Relaxed structures from a DFT study of these cases:
- HfCl4 adsorbed on a full inhibitor layer of 1-hexyne (bound by BuCCH → C6H9* + ½ H2; 5.4 per nm²) on bare W(110)
- the reaction HfCl4 → HfCl3* + Cl* at a full inhibitor layer of 1-hexyne (bound by BuCCH → C6H9* + ½ H2; 5.4 per nm²) on bare W(110)
- HfCl4 adsorbed on a full inhibitor layer of 1-hexyne (bound by BuCCH → C6H9* + ½ H2; 5.4 per nm²), less one molecule per cell, on bare W(110)
- the reaction HfCl4 → HfCl3* + Cl* at a full inhibitor layer of 1-hexyne (bound by BuCCH → C6H9* + ½ H2; 5.4 per nm²), less one molecule per cell, on bare W(110)

They can include metastable forms and reference structures, such as a clean host or a free molecule. Learned potentials proposed many of the starting structures, and made any amorphous part.

A slab (C48H72W84), relaxed in r2SCAN+rVV10 with the first 42 atoms held:
204
Lattice="12.9382 0 0 -5.9863 11.47 0 0 0 27.5" pbc="T T F"
W 3.862 0.273 6
W 11.586 0.819 6
W 6.373 1.365 6
W 1.159 1.912 6
W 8.883 2.458 6
W 3.669 3.004 6
W -1.545 3.55 6
W 6.179 4.096 6
W 0.965 4.643 6
W 8.69 5.189 6
W 3.476 5.735 6
W -1.738 6.281 6
W 5.986 6.827 6
W 0.772 7.374 6
W 8.497 7.92 6
W 3.283 8.466 6
W -1.931 9.012 6
W 5.793 9.558 6
W 0.579 10.104 6
W -4.635 10.651 6
W 3.09 11.197 6
W 0 0 8.235
W 7.724 0.546 8.235
W 2.51 1.092 8.235
W 10.235 1.639 8.235
W 5.021 2.185 8.235
W -0.193 2.731 8.235
W 7.531 3.277 8.235
W 2.317 3.823 8.235
W 10.042 4.37 8.235
W 4.828 4.916 8.235
W -0.386 5.462 8.235
W 7.338 6.008 8.235
W 2.124 6.554 8.235
W -3.09 7.101 8.235
W 4.635 7.647 8.235
W -0.579 8.193 8.235
W 7.145 8.739 8.235
W 1.931 9.285 8.235
W -3.283 9.832 8.235
W 4.441 10.378 8.235
W -0.772 10.924 8.235
W 11.604 0.82 10.43
W 1.146 1.917 10.449
W -1.564 3.559 10.448
W 0.968 4.633 10.442
W 3.471 5.739 10.44
W 3.289 8.446 10.439
W 5.781 9.57 10.434
W 3.861 0.275 10.466
W 6.379 1.356 10.537
W 8.896 2.449 10.461
W 3.666 3.007 10.515
W 6.185 4.085 10.459
W 8.692 5.188 10.543
W -1.737 6.282 10.482
W 5.977 6.804 10.481
W 0.767 7.369 10.469
W 8.48 7.928 10.463
W -1.929 9.013 10.539
W 0.593 10.089 10.473
W -4.629 10.663 10.509
W 3.097 11.185 10.464
W 10.235 1.601 12.63
W -0.19 2.737 12.583
W 2.242 3.837 12.634
W 2.114 6.514 12.614
W 4.615 7.754 12.629
W 7.093 8.744 12.647
W 4.477 10.401 12.571
W 12.879 0.002 12.693
W 7.768 0.441 12.737
W 4.966 2.172 12.737
W -0.381 5.465 12.667
W 7.262 5.99 12.717
W -0.535 8.125 12.749
W 1.991 9.253 12.676
W -3.34 9.792 12.735
W 2.5 1.102 12.751
W 7.543 3.257 12.768
W 10.08 4.273 12.754
W 4.739 4.975 12.779
W -3.107 7.094 12.791
W -0.756 10.903 12.759
C 0.674 1.332 14.013
C 8.573 1.772 13.969
C 5.744 3.466 13.994
C -2.065 5.6 13.993
C 3.794 6.236 14.016
C 8.016 7.317 13.981
C 0.27 9.412 14.017
C -2.537 11.073 14.001
C 1.38 2.534 14.201
C 4.133 0.787 14.294
C 9.334 2.903 14.31
C 6.471 4.624 14.274
C -1.384 6.791 14.299
C -4.3 8.538 14.284
C 0.998 10.567 14.318
C 3.178 7.417 14.36
H 2.261 4.155 15.326
C 1.649 3.255 15.511
H -0.224 4.285 15.506
H -4.326 10.22 15.578
C 4.356 1.239 15.731
C 6.698 5.113 15.701
C -1.215 7.24 15.749
C 2.864 7.901 15.748
C -4.313 9.136 15.687
C 1.365 10.988 15.739
H 7.229 0.601 15.827
H 4.19 2.315 15.783
C 9.647 3.186 15.773
H 10.445 3.923 15.823
H 7.757 5.357 15.821
H 6.165 6.062 15.805
H -1.267 8.331 15.782
H 2.446 10.834 15.83
H 1.774 7.903 15.856
H 3.184 8.939 15.874
H 6.511 8.883 15.934
H 5.413 1.112 15.973
H 10.928 1.486 16.114
H -0.193 6.982 16.057
H 2.239 2.616 16.169
H 8.771 3.645 16.241
C 0.353 3.666 16.203
H -3.381 8.892 16.204
H -0.244 2.764 16.38
H -3.231 6.774 16.368
H 9.252 1.203 16.527
C 7.424 8.719 16.524
H 2.44 0.688 16.574
C 10.045 1.952 16.574
H 6.645 3.149 16.61
H 3.296 5.981 16.615
C -2.207 6.648 16.739
H 7.464 7.647 16.747
H -2.339 10.912 16.7
C 3.506 0.525 16.774
H 5.158 4.064 16.782
C 6.251 4.157 16.799
H -2.057 5.568 16.824
H 0.757 9.217 16.823
C 3.473 7.037 16.851
H 4.562 7.165 16.864
C 0.661 10.301 16.899
H -0.412 10.507 16.866
H 1.255 5.254 17.338
C 0.567 4.419 17.512
H 7.329 10.588 17.562
H -0.381 4.871 17.82
C 7.35 9.521 17.815
C 10.324 2.303 18.031
H -2.187 8.378 18.02
H 11.026 3.145 18.073
C -2.066 7.29 18.114
H 5.216 9.332 18.102
C 3.861 1.004 18.174
H 3.774 2.096 18.211
C 6.714 4.645 18.165
H 7.808 4.715 18.162
H 1.8 7.267 18.172
C 2.893 7.356 18.222
H 2.316 10.549 18.238
C 1.241 10.766 18.23
H 7.146 0.389 18.302
H 6.349 5.667 18.32
H 4.919 0.797 18.364
H 11.821 0.779 18.39
H 2.076 3.15 18.435
H -4.67 9.365 18.393
H 9.397 2.663 18.495
H -1.043 7.138 18.48
H 3.097 8.402 18.477
C 1.082 3.547 18.648
C 6.139 9.164 18.661
H 10.188 0.286 18.82
C 10.881 1.131 18.825
H 0.417 2.695 18.812
H 8.847 6.922 18.789
H 6.163 8.11 18.951
H 1.949 0.6 19.116
H 3.248 5.395 19.065
C -3.066 6.748 19.125
H 6.625 2.733 19.184
C 3.008 0.377 19.266
C 6.263 3.756 19.315
H -2.943 5.669 19.256
C 3.429 6.443 19.315
H -2.872 10.759 19.266
H 5.173 3.713 19.374
H 4.506 6.569 19.441
H 0.701 9.027 19.401
C 0.578 10.112 19.434
H -0.494 10.32 19.456
H 1.146 4.105 19.584
H 6.089 9.761 19.574
H 11.072 1.4 19.866
H -2.95 7.221 20.102
H 3.292 0.741 20.255
H 6.635 4.122 20.274
H 2.956 6.644 20.278
H 1.007 10.469 20.373

A slab (C48Cl4H72HfW84), relaxed in r2SCAN+rVV10 with the first 42 atoms held:
209
Lattice="12.9382 0 0 -5.9863 11.47 0 0 0 32.5" pbc="T T F"
W 3.862 0.273 6
W 11.586 0.819 6
W 6.373 1.365 6
W 1.159 1.912 6
W 8.883 2.458 6
W 3.669 3.004 6
W -1.545 3.55 6
W 6.179 4.096 6
W 0.965 4.643 6
W 8.69 5.189 6
W 3.476 5.735 6
W -1.738 6.281 6
W 5.986 6.827 6
W 0.772 7.374 6
W 8.497 7.92 6
W 3.283 8.466 6
W -1.931 9.012 6
W 5.793 9.558 6
W 0.579 10.104 6
W -4.635 10.651 6
W 3.09 11.197 6
W 0 0 8.235
W 7.724 0.546 8.235
W 2.51 1.092 8.235
W 10.235 1.639 8.235
W 5.021 2.185 8.235
W -0.193 2.731 8.235
W 7.531 3.277 8.235
W 2.317 3.823 8.235
W 10.042 4.37 8.235
W 4.828 4.916 8.235
W -0.386 5.462 8.235
W 7.338 6.008 8.235
W 2.124 6.554 8.235
W -3.09 7.101 8.235
W 4.635 7.647 8.235
W -0.579 8.193 8.235
W 7.145 8.739 8.235
W 1.931 9.285 8.235
W -3.283 9.832 8.235
W 4.441 10.378 8.235
W -0.772 10.924 8.235
W 11.593 0.813 10.433
W 8.891 2.448 10.444
W 6.207 4.09 10.417
W 0.996 4.643 10.429
W 3.482 5.748 10.405
W -1.718 6.271 10.446
W 0.759 7.389 10.448
W 3.847 0.27 10.463
W 6.365 1.358 10.535
W 1.148 1.922 10.455
W 3.678 3.004 10.505
W -1.553 3.542 10.452
W 8.706 5.196 10.533
W 5.986 6.83 10.509
W 8.484 7.915 10.483
W 3.289 8.449 10.466
W -1.943 9.01 10.535
W 5.783 9.56 10.496
W 0.566 10.099 10.47
W -4.64 10.652 10.509
W 3.083 11.188 10.495
W -0.111 2.749 12.615
W 2.285 3.878 12.626
W -0.383 5.446 12.596
W 2.079 6.516 12.65
W 4.546 7.637 12.649
W 4.418 10.367 12.627
W 12.854 0.095 12.675
W 7.694 0.488 12.719
W 2.5 1.13 12.73
W 10.256 1.647 12.654
W 4.972 2.145 12.739
W 7.551 3.287 12.729
W 10.094 4.275 12.719
W 4.826 4.912 12.661
W 7.31 6.006 12.72
W -0.557 8.147 12.732
W 1.883 9.263 12.693
W -3.369 9.814 12.683
W -3.04 7.069 12.762
W 7.056 8.782 12.827
W -0.891 10.934 12.807
C 8.49 1.786 13.981
C 5.769 3.45 13.977
C -2.012 5.573 13.992
C 3.63 5.752 14
C 8.154 7.247 13.994
C 0.172 9.444 14.054
C 0.826 1.395 14.19
C 1.45 2.679 14.233
C 6.494 4.604 14.246
C -2.707 11.126 14.189
C 4.124 0.806 14.336
C 9.273 2.9 14.292
C -1.238 6.698 14.294
C 0.897 10.608 14.304
C -3.986 8.338 14.356
Cl 11.083 0.274 14.585
Cl 3.562 9.074 14.561
C 2.655 6.362 14.69
Hf -4.79 10.877 15.104
Cl 6.398 9.069 15.319
C 1.735 3.445 15.527
H 2.775 3.793 15.533
H 1.13 4.355 15.453
H 0.42 6.963 15.503
H 10.873 3.37 15.593
H 2.452 11.202 15.623
C 4.408 1.298 15.749
C 9.789 3.256 15.693
C 6.772 5.057 15.666
H 7.834 5.284 15.746
C -0.65 6.984 15.675
C 1.372 11.052 15.694
H 5.463 1.551 15.821
H 6.266 6.012 15.826
C -3.532 8.52 15.808
H -2.446 8.453 15.806
H 6.971 0.582 15.892
H 3.894 2.248 15.909
H 9.433 4.254 15.962
H -0.834 8.021 15.961
C 2.57 6.651 16.137
H -3.622 9.552 16.22
H 2.037 7.593 16.276
H 4.626 7.261 16.36
H 6.765 3.071 16.491
H 9.815 1.278 16.579
H -0.626 5.043 16.638
H 1.917 5.895 16.583
H -1.562 10.795 16.601
C 6.376 4.062 16.744
H 9.1 6.587 16.698
H 1.408 9.13 16.674
C 4.031 0.316 16.843
C 9.521 2.295 16.847
C 1.417 2.751 16.834
H 5.286 3.953 16.779
C -0.987 6.059 16.839
H 2.942 0.188 16.888
H 1.937 1.798 16.887
H 0.353 2.499 16.866
C 3.876 6.703 16.927
C 8.82 7.625 16.894
H 7.732 7.66 16.865
C 1.108 10.155 16.896
H -2.068 5.965 16.966
H 8.454 2.253 17.085
H 4.269 5.693 17.068
H 0.044 10.105 17.137
Cl -5.538 11.174 17.434
H 11.375 2.763 17.813
H 2.962 10.536 17.911
H 2.874 3.813 18.009
H 1.28 4.536 18.031
C 10.311 2.732 18.077
C 1.802 3.575 18.055
C 6.917 4.516 18.09
H 8.011 4.486 18.05
C -0.37 6.585 18.137
H 0.72 6.567 18.064
H 3.195 8.366 18.059
C 1.89 10.673 18.101
H 7.737 0.287 18.177
C 4.486 0.756 18.225
H 5.58 0.793 18.249
H 6.659 5.569 18.233
H 10.04 3.762 18.339
C 3.647 7.393 18.265
H -0.62 7.646 18.251
H -2.535 8.025 18.294
C -3.626 8.076 18.265
H 4.148 1.783 18.403
H -3.888 9.131 18.391
H 5.667 8.128 18.493
H 2.91 6.83 18.851
H 10.453 0.808 19.06
C 4.909 7.607 19.085
H 6.694 2.647 19.17
H -1.691 10.281 19.166
C 10.122 1.825 19.284
C 6.425 3.701 19.275
H -0.583 4.755 19.285
H 8.915 6.214 19.32
H -3.116 11.296 19.328
C -2.024 11.31 19.323
H 2.037 1.924 19.442
H 0.422 2.607 19.417
C 1.484 2.861 19.361
H 5.336 3.753 19.363
C -0.809 5.819 19.376
H 5.33 6.659 19.424
C 8.727 7.284 19.425
H 1.564 8.939 19.374
C 1.498 10.027 19.423
H -1.884 5.912 19.533
H 7.647 7.423 19.486
H 9.073 1.781 19.587
H 0.471 10.282 19.689
H 4.707 8.214 19.97
H 10.699 2.182 20.14
H 1.73 3.479 20.227
H 6.853 4.063 20.212
H 2.147 10.366 20.234
H 4.305 0.157 20.311
H -0.308 6.192 20.272
H -3.78 7.607 20.375

A slab (C42Cl4H63HfW84), relaxed in r2SCAN+rVV10 with the first 42 atoms held:
194
Lattice="12.9382 0 0 -5.9863 11.47 0 0 0 30" pbc="T T F"
W 3.862 0.273 6
W 11.586 0.819 6
W 6.373 1.365 6
W 1.159 1.912 6
W 8.883 2.458 6
W 3.669 3.004 6
W -1.545 3.55 6
W 6.179 4.096 6
W 0.965 4.643 6
W 8.69 5.189 6
W 3.476 5.735 6
W -1.738 6.281 6
W 5.986 6.827 6
W 0.772 7.374 6
W 8.497 7.92 6
W 3.283 8.466 6
W -1.931 9.012 6
W 5.793 9.558 6
W 0.579 10.104 6
W -4.635 10.651 6
W 3.09 11.197 6
W 0 0 8.235
W 7.724 0.546 8.235
W 2.51 1.092 8.235
W 10.235 1.639 8.235
W 5.021 2.185 8.235
W -0.193 2.731 8.235
W 7.531 3.277 8.235
W 2.317 3.823 8.235
W 10.042 4.37 8.235
W 4.828 4.916 8.235
W -0.386 5.462 8.235
W 7.338 6.008 8.235
W 2.124 6.554 8.235
W -3.09 7.101 8.235
W 4.635 7.647 8.235
W -0.579 8.193 8.235
W 7.145 8.739 8.235
W 1.931 9.285 8.235
W -3.283 9.832 8.235
W 4.441 10.378 8.235
W -0.772 10.924 8.235
W 3.858 0.281 10.419
W 11.601 0.811 10.444
W 5.78 9.565 10.441
W 6.379 1.376 10.511
W 1.161 1.907 10.468
W 8.89 2.46 10.478
W 3.662 3.003 10.48
W -1.543 3.548 10.465
W 6.175 4.102 10.482
W 0.98 4.635 10.455
W 3.465 5.753 10.454
W -1.728 6.273 10.478
W 5.996 6.813 10.463
W 0.782 7.383 10.508
W 8.483 7.919 10.464
W 3.293 8.468 10.455
W -1.946 8.998 10.497
W 0.562 10.111 10.464
W -4.631 10.649 10.48
W 3.079 11.189 10.497
W 8.691 5.191 10.563
W 10.232 1.601 12.637
W -0.164 2.738 12.631
W 2.305 3.863 12.64
W 4.801 4.881 12.65
W 4.622 7.652 12.618
W 7.133 8.751 12.622
W -3.296 9.861 12.625
W -0.807 10.894 12.65
W 12.922 0 12.687
W 2.527 1.084 12.651
W 4.992 2.134 12.687
W 10.097 4.281 12.749
W -0.359 5.48 12.678
W 2.155 6.542 12.665
W 1.927 9.283 12.71
W 4.511 10.396 12.676
W 7.676 0.494 12.763
W 7.55 3.275 12.817
W 7.231 6.015 12.779
W -3.085 7.092 12.784
W -0.607 8.145 12.757
C 0.804 1.322 13.971
C 8.579 1.766 13.995
C 5.697 3.445 14.002
C -2.055 5.609 13.997
C 8.044 7.374 14.01
C 3.72 9.074 13.96
C 0.158 9.498 13.972
C 1.539 2.504 14.182
C 3.005 7.884 14.227
C -4.174 8.565 14.175
C 9.318 2.923 14.302
C 6.372 4.646 14.312
C -1.364 6.787 14.327
C 0.846 10.673 14.312
H -3.361 10.271 15.205
H 6.967 9.986 15.334
H 2.615 3.93 15.375
C 1.983 3.041 15.527
C -3.924 9.351 15.45
C 9.69 3.272 15.738
H 2.563 6.372 15.705
C 2.693 7.461 15.655
H 10.779 3.178 15.819
C 6.565 5.072 15.767
H 6.463 6.158 15.832
C -1.133 7.177 15.784
C 0.963 11.026 15.787
H 7.578 0.432 15.91
H 5.105 0.658 15.933
H 9.481 4.33 15.904
H 1.724 7.899 15.924
H -1.128 8.267 15.862
H 2.642 2.293 15.99
H 0.201 4.153 15.983
H -0.117 6.859 16.046
H 7.599 4.858 16.055
H -3.284 8.784 16.129
C 7.698 9.744 16.12
H -1.052 10.41 16.248
H 1.46 10.192 16.301
H -3.142 6.678 16.426
H 4.722 7.507 16.39
C -0.399 11.273 16.429
H 1.304 0.305 16.477
C 0.838 3.397 16.465
H 4.583 4.685 16.527
H 0.208 2.514 16.621
H 5.664 3.308 16.629
H 3.847 9.012 16.574
H 9.275 1.377 16.671
H 7.931 2.509 16.721
C 3.743 7.923 16.661
H 7.289 8.875 16.653
H 11.763 0.142 16.761
C 9.022 2.434 16.815
C 5.618 4.398 16.754
C -2.111 6.582 16.791
H -1.928 5.508 16.888
C -5.123 10.946 17.044
H 1.968 4.816 17.606
C 6.455 11.365 17.585
C 1.367 3.918 17.795
C 5.7 0.057 17.926
H -4.433 10.729 17.866
H 6.29 0.964 18.095
C 3.389 7.545 18.093
H -2.252 8.314 18.058
H 12.512 0.777 18.23
H 3.755 0.998 18.17
C 9.454 2.876 18.207
H 2.056 3.177 18.216
C 5.959 4.771 18.192
H 3.437 6.456 18.206
C -1.98 7.255 18.154
H 5.99 10.557 18.157
H 10.535 2.72 18.308
H 9.296 3.956 18.302
H 5.885 5.858 18.31
H 2.346 7.825 18.292
H 7.009 4.518 18.383
H -0.428 4.967 18.395
H 0.279 10.709 18.388
H -0.927 7.247 18.462
H -2.223 10.735 18.487
C 4.344 0.184 18.604
C 0.275 4.239 18.802
H 9.051 6.575 18.931
H 5.348 7.991 18.915
H 5.154 2.991 19.134
H -0.292 3.343 19.066
H 4.023 4.339 19.074
C 4.297 8.212 19.118
H 4.178 9.298 19.088
H 8.829 1.069 19.232
C 5.074 4.078 19.219
C -2.835 6.601 19.23
C 8.718 2.152 19.324
H 7.649 2.377 19.296
H -2.517 5.573 19.412
H 4.442 0.381 19.673
H 0.688 4.652 19.725
H 4.077 7.88 20.135
H 5.35 4.357 20.238
H -2.771 7.142 20.175
H 9.092 2.445 20.307
Cl 7.893 9.179 20.302
Cl 1.609 1.42 20.568
Cl 11.058 0.09 21.162
Hf -5.617 11.131 21.381
Cl -5.146 10.892 23.62

A slab (C42Cl4H63HfW84), relaxed in r2SCAN+rVV10 with the first 42 atoms held:
194
Lattice="12.9382 0 0 -5.9863 11.47 0 0 0 30" pbc="T T F"
W 3.862 0.273 6
W 11.586 0.819 6
W 6.373 1.365 6
W 1.159 1.912 6
W 8.883 2.458 6
W 3.669 3.004 6
W -1.545 3.55 6
W 6.179 4.096 6
W 0.965 4.643 6
W 8.69 5.189 6
W 3.476 5.735 6
W -1.738 6.281 6
W 5.986 6.827 6
W 0.772 7.374 6
W 8.497 7.92 6
W 3.283 8.466 6
W -1.931 9.012 6
W 5.793 9.558 6
W 0.579 10.104 6
W -4.635 10.651 6
W 3.09 11.197 6
W 0 0 8.235
W 7.724 0.546 8.235
W 2.51 1.092 8.235
W 10.235 1.639 8.235
W 5.021 2.185 8.235
W -0.193 2.731 8.235
W 7.531 3.277 8.235
W 2.317 3.823 8.235
W 10.042 4.37 8.235
W 4.828 4.916 8.235
W -0.386 5.462 8.235
W 7.338 6.008 8.235
W 2.124 6.554 8.235
W -3.09 7.101 8.235
W 4.635 7.647 8.235
W -0.579 8.193 8.235
W 7.145 8.739 8.235
W 1.931 9.285 8.235
W -3.283 9.832 8.235
W 4.441 10.378 8.235
W -0.772 10.924 8.235
W 3.858 0.281 10.418
W 11.601 0.811 10.444
W 5.779 9.565 10.44
W 6.38 1.375 10.512
W 1.16 1.907 10.468
W 8.89 2.459 10.478
W 3.663 3.003 10.479
W -1.543 3.548 10.465
W 6.175 4.102 10.484
W 0.98 4.634 10.455
W 3.466 5.753 10.454
W -1.728 6.273 10.478
W 5.996 6.813 10.462
W 0.781 7.382 10.507
W 8.483 7.918 10.464
W 3.291 8.469 10.455
W -1.945 8.998 10.497
W 0.561 10.111 10.464
W -4.632 10.648 10.479
W 3.079 11.189 10.497
W 8.691 5.191 10.562
W 2.529 1.08 12.647
W 10.233 1.601 12.638
W -0.163 2.738 12.632
W 2.306 3.861 12.637
W 4.622 7.653 12.617
W 7.132 8.75 12.621
W -3.295 9.859 12.625
W 12.921 0 12.687
W 4.994 2.133 12.688
W 4.804 4.88 12.652
W -0.359 5.48 12.679
W 2.153 6.539 12.664
W 1.925 9.28 12.71
W 4.509 10.393 12.675
W -0.807 10.894 12.653
W 7.677 0.494 12.767
W 7.553 3.274 12.817
W 10.098 4.28 12.75
W 7.232 6.017 12.776
W -3.084 7.09 12.784
W -0.608 8.146 12.759
C 0.806 1.319 13.97
C 8.582 1.771 13.994
C 5.697 3.446 14.003
C -2.054 5.607 13.998
C 8.043 7.375 14.009
C 3.717 9.071 13.959
C 0.156 9.497 13.978
C 1.547 2.499 14.178
C 3 7.88 14.224
C -4.176 8.566 14.177
C 9.329 2.922 14.305
C 6.38 4.643 14.309
C -1.362 6.784 14.33
C 0.842 10.674 14.314
H -3.345 10.258 15.217
H 6.974 10.008 15.326
H 2.674 3.899 15.353
C 2.017 3.029 15.515
C -3.925 9.347 15.455
C 2.682 7.455 15.649
C 9.717 3.254 15.741
H 2.527 6.368 15.695
H 10.808 3.152 15.808
C 6.593 5.064 15.763
H 6.512 6.152 15.832
C -1.131 7.174 15.787
C 0.955 11.042 15.788
H 4.994 0.477 15.888
H 7.505 0.494 15.895
H 9.517 4.31 15.927
H 1.723 7.912 15.921
H -1.152 8.262 15.866
H 2.662 2.267 15.974
H 0.303 4.228 16.009
H 7.626 4.829 16.04
H -0.106 6.881 16.042
H -3.298 8.767 16.138
C 7.698 9.757 16.117
H 1.522 10.25 16.297
H -3.122 6.618 16.44
H 4.712 7.465 16.383
H -0.971 10.262 16.381
H 1.318 0.313 16.478
C 0.898 3.425 16.468
C -0.41 11.202 16.45
H 9.276 1.342 16.623
H 0.218 2.576 16.608
H 5.654 3.316 16.616
H 4.615 4.727 16.555
H 7.275 8.893 16.647
H 3.858 8.979 16.583
C 3.739 7.891 16.658
H 11.782 0.19 16.752
C 9.06 2.4 16.812
H 7.969 2.51 16.753
C 5.645 4.405 16.759
C -2.086 6.555 16.802
H -1.869 5.487 16.905
C -5.117 10.957 17.042
H 2.182 4.689 17.624
C 6.462 11.388 17.577
C 1.468 3.877 17.805
C 5.693 0.157 17.907
H -4.43 10.735 17.865
H 6.214 1.119 17.956
H 3.691 0.978 18.083
C 3.38 7.503 18.087
H -2.328 8.272 18.077
H 5.979 10.577 18.13
H -0.411 0.786 18.239
C 9.542 2.776 18.206
H 2.05 3.055 18.238
C 6.028 4.744 18.194
H 3.448 6.416 18.198
C -1.973 7.237 18.162
H 10.623 2.599 18.265
H 6.003 5.832 18.328
H 2.331 7.763 18.28
H 9.404 3.853 18.355
H 7.07 4.445 18.36
H -0.136 5.2 18.395
H -0.915 7.311 18.444
H 0.342 10.913 18.445
C 4.342 0.264 18.597
H -2.158 10.769 18.602
C 0.413 4.344 18.793
H 5.327 7.991 18.912
H -0.313 3.554 19.001
H 9.138 6.407 18.984
H 5.154 2.988 19.117
H 4.096 4.394 19.126
C 4.271 8.186 19.116
H 4.127 9.269 19.091
H 8.934 0.93 19.168
C 5.136 4.075 19.231
C 8.831 2.009 19.311
H 7.763 2.24 19.32
C -2.745 6.513 19.255
H -2.342 5.51 19.414
H 4.441 0.593 19.634
H 0.857 4.645 19.745
H 4.058 7.844 20.131
H 5.456 4.311 20.248
H -2.698 7.047 20.205
Cl 7.918 9.074 20.167
H 9.234 2.255 20.295
Cl 1.492 1.339 20.574
Cl 5.061 11.292 21.288
Hf -5.603 10.953 21.365
Cl -4.987 10.629 23.556

A slab (C42H63W84), relaxed in r2SCAN+rVV10 with the first 42 atoms held:
189
Lattice="12.9382 0 0 -5.9863 11.47 0 0 0 27.5" pbc="T T F"
W 3.862 0.273 6
W 11.586 0.819 6
W 6.373 1.365 6
W 1.159 1.912 6
W 8.883 2.458 6
W 3.669 3.004 6
W -1.545 3.55 6
W 6.179 4.096 6
W 0.965 4.643 6
W 8.69 5.189 6
W 3.476 5.735 6
W -1.738 6.281 6
W 5.986 6.827 6
W 0.772 7.374 6
W 8.497 7.92 6
W 3.283 8.466 6
W -1.931 9.012 6
W 5.793 9.558 6
W 0.579 10.104 6
W -4.635 10.651 6
W 3.09 11.197 6
W 0 0 8.235
W 7.724 0.546 8.235
W 2.51 1.092 8.235
W 10.235 1.639 8.235
W 5.021 2.185 8.235
W -0.193 2.731 8.235
W 7.531 3.277 8.235
W 2.317 3.823 8.235
W 10.042 4.37 8.235
W 4.828 4.916 8.235
W -0.386 5.462 8.235
W 7.338 6.008 8.235
W 2.124 6.554 8.235
W -3.09 7.101 8.235
W 4.635 7.647 8.235
W -0.579 8.193 8.235
W 7.145 8.739 8.235
W 1.931 9.285 8.235
W -3.283 9.832 8.235
W 4.441 10.378 8.235
W -0.772 10.924 8.235
W 3.858 0.281 10.418
W 11.601 0.811 10.444
W 5.779 9.565 10.44
W 6.379 1.375 10.512
W 1.16 1.907 10.469
W 8.89 2.459 10.477
W 3.662 3.003 10.48
W -1.543 3.548 10.466
W 6.175 4.102 10.484
W 0.98 4.634 10.455
W 3.467 5.753 10.455
W -1.728 6.273 10.479
W 5.996 6.813 10.462
W 0.781 7.382 10.508
W 8.483 7.918 10.463
W 3.291 8.469 10.455
W -1.945 8.998 10.497
W 0.562 10.111 10.465
W -4.632 10.649 10.479
W 3.078 11.188 10.497
W 8.691 5.191 10.562
W 2.528 1.082 12.65
W 10.233 1.6 12.636
W -0.162 2.736 12.634
W 2.305 3.861 12.641
W 4.622 7.653 12.617
W 7.132 8.752 12.619
W -3.295 9.86 12.623
W 12.922 0 12.689
W 4.993 2.135 12.687
W 10.097 4.279 12.749
W 4.803 4.881 12.654
W -0.359 5.479 12.678
W 2.153 6.539 12.665
W 1.925 9.28 12.712
W 4.509 10.393 12.676
W -0.807 10.894 12.651
W 7.677 0.493 12.766
W 7.553 3.275 12.818
W 7.232 6.017 12.776
W -3.084 7.09 12.786
W -0.608 8.145 12.759
C 0.808 1.322 13.972
C 8.582 1.77 13.993
C 5.697 3.444 14.003
C -2.053 5.606 13.997
C 8.042 7.376 14.007
C 3.717 9.071 13.96
C 0.156 9.499 13.976
C 1.546 2.503 14.189
C 3.005 7.879 14.228
C -4.178 8.568 14.174
C 9.333 2.92 14.303
C 6.383 4.64 14.309
C -1.357 6.781 14.33
C 0.843 10.675 14.314
H -3.373 10.272 15.219
H 7.001 10.1 15.322
H 2.622 3.917 15.397
C 1.994 3.023 15.54
C -3.936 9.349 15.454
C 9.733 3.245 15.738
H 2.579 6.356 15.697
C 2.704 7.446 15.655
H 10.827 3.191 15.782
C 6.603 5.055 15.763
H 6.494 6.14 15.84
C -1.122 7.157 15.79
C 0.952 11.035 15.789
H 7.555 0.45 15.911
H 5.056 0.601 15.856
H 9.49 4.288 15.949
H 1.734 7.876 15.935
H -1.081 8.245 15.872
H 2.66 2.271 15.986
H 0.196 4.099 16.017
H 7.646 4.847 16.024
H -0.121 6.8 16.06
H -3.302 8.778 16.135
C 7.679 9.735 16.108
H 4.745 7.528 16.347
H 1.455 10.208 16.31
H -1.039 10.376 16.3
H -3.153 6.698 16.38
C -0.419 11.274 16.416
C 0.855 3.359 16.493
H 7.202 8.833 16.515
H 9.381 1.294 16.567
H 5.718 3.279 16.616
H 4.648 4.667 16.586
H 3.83 8.996 16.613
H 0.246 2.462 16.66
C 3.76 7.902 16.657
H 1.425 0.181 16.759
H 11.868 0.258 16.784
C 9.139 2.338 16.802
H 8.044 2.415 16.787
C 5.689 4.366 16.768
C -2.137 6.595 16.782
H -1.975 5.52 16.907
C -5.136 10.813 17.173
H 1.954 4.816 17.615
C 6.436 11.309 17.629
C 1.386 3.899 17.815
C 5.655 0.18 17.888
H 3.712 1.134 18.011
H 6.236 1.104 17.989
H -2.199 8.37 17.991
H -4.563 10.438 18.029
H 5.84 10.491 18.042
H 3.548 6.361 18.137
C -2.047 7.293 18.134
C 3.452 7.45 18.078
H 10.757 2.582 18.18
C 9.666 2.676 18.189
H 2.106 3.183 18.229
C 6.09 4.706 18.198
H 6.082 5.795 18.324
H 2.404 7.676 18.313
H 12.507 0.611 18.398
H 9.455 3.729 18.41
H 7.13 4.393 18.355
H -0.455 4.861 18.438
H 0.231 10.879 18.428
C 4.283 0.354 18.523
H -1.031 7.188 18.532
H -2.28 10.899 18.454
H 8.863 6.836 18.742
C 0.301 4.184 18.842
H 5.411 7.959 18.865
H 9.273 0.736 19.069
H -0.208 3.264 19.141
H 4.161 4.385 19.14
C -3.059 6.763 19.14
C 4.356 8.104 19.115
H 5.209 2.97 19.151
C 5.199 4.059 19.248
H 4.176 9.18 19.162
C 9.079 1.792 19.279
H 7.996 1.92 19.348
H -2.87 5.711 19.369
H 4.352 0.627 19.578
H 0.713 4.643 19.743
H -3.026 7.318 20.079
H 4.191 7.693 20.113
H 9.503 2.022 20.259
H 5.525 4.308 20.259
